Relaxed structures: R-3c Al2O3(01-12) on Pmc21 AlGaN2(010) [wurtzite (10-10)]

2 cells of Al2O3(01-12) on 3 of AlGaN2(010), with [01-1-1] along [001]; the film is strained by −0.5% and −0.8% in the plane and +0.7% along its normal. The learned potential PET-MAD placed the film on the substrate, for up to three pairs of terminations. DFT then relaxed up to 6 Å on each side of the interface, with the rest of the substrate held and the rest of the film rigid, and the same atoms of each slab alone.

The strained slab of R-3c Al2O3(01-12) alone (40 Al and 60 O atoms), relaxed in r2SCAN+rVV10:
100
Lattice="0 5.0877 0 -9.4244 0 0 0 0 30.24" pbc="T T F"
O -9.106 0.184 7.096
O -4.393 0.184 7.096
O -8.258 2.728 7.096
O -3.546 2.728 7.096
Al -5.018 1.843 7.501
Al -0.306 1.842 7.501
Al -7.633 4.387 7.501
Al -2.921 4.386 7.501
O -6.585 0.767 8.029
O -1.873 0.767 8.029
O -6.066 3.311 8.028
O -1.354 3.311 8.029
Al -7.487 2.203 8.8
Al -2.775 2.203 8.8
Al -5.164 4.746 8.8
Al -0.452 4.747 8.8
O -9.133 1.461 9.243
O -4.421 1.461 9.243
O -8.231 4.005 9.243
O -3.518 4.005 9.243
O -6.776 2.284 10.526
O -2.063 2.284 10.526
O -5.876 4.828 10.526
O -1.164 4.828 10.526
Al -5.147 1.513 10.914
Al -0.434 1.513 10.914
Al -7.505 4.057 10.914
Al -2.793 4.057 10.914
O -8.416 0.406 11.634
O -3.704 0.406 11.634
O -8.948 2.949 11.634
O -4.236 2.949 11.634
Al -7.505 1.843 12.336
Al -2.793 1.843 12.336
Al -5.146 4.387 12.338
Al -0.434 4.387 12.338
O -5.871 1.073 12.691
O -1.159 1.073 12.691
O -6.781 3.617 12.691
O -2.068 3.617 12.691
O -8.227 1.928 14.042
O -3.515 1.928 14.042
O -9.136 4.473 14.043
O -4.424 4.473 14.043
Al -5.151 1.159 14.396
Al -0.439 1.159 14.396
Al -7.501 3.702 14.396
Al -2.789 3.702 14.396
O -6.595 0.053 15.116
O -1.882 0.053 15.116
O -6.058 2.598 15.114
O -1.345 2.598 15.114
Al -7.502 1.492 15.833
Al -2.79 1.492 15.833
Al -5.149 4.036 15.832
Al -0.437 4.036 15.832
O -9.137 0.723 16.186
O -4.425 0.723 16.186
O -8.227 3.266 16.186
O -3.515 3.266 16.186
O -6.78 1.579 17.539
O -2.068 1.579 17.539
O -5.871 4.121 17.538
O -1.159 4.121 17.538
Al -5.145 0.808 17.892
Al -0.433 0.808 17.892
Al -7.507 3.352 17.892
Al -2.795 3.352 17.892
O -8.951 2.247 18.611
O -4.238 2.247 18.611
O -8.414 4.791 18.609
O -3.701 4.791 18.609
Al -7.505 1.142 19.325
Al -2.793 1.142 19.325
Al -5.147 3.686 19.326
Al -0.435 3.686 19.326
O -5.878 0.369 19.707
O -1.165 0.369 19.707
O -6.774 2.913 19.707
O -2.062 2.913 19.707
O -8.232 1.196 20.993
O -3.519 1.196 20.993
O -9.131 3.74 20.993
O -4.419 3.74 20.993
Al -5.166 0.452 21.436
Al -0.453 0.452 21.436
Al -7.485 2.997 21.435
Al -2.773 2.997 21.435
O -6.067 1.884 22.214
O -1.355 1.884 22.214
O -6.584 4.428 22.215
O -1.872 4.428 22.215
Al -7.634 0.809 22.733
Al -2.922 0.809 22.733
Al -5.016 3.353 22.733
Al -0.304 3.353 22.733
O -8.258 2.465 23.143
O -3.545 2.465 23.143
O -9.104 5.008 23.143
O -4.392 5.008 23.143
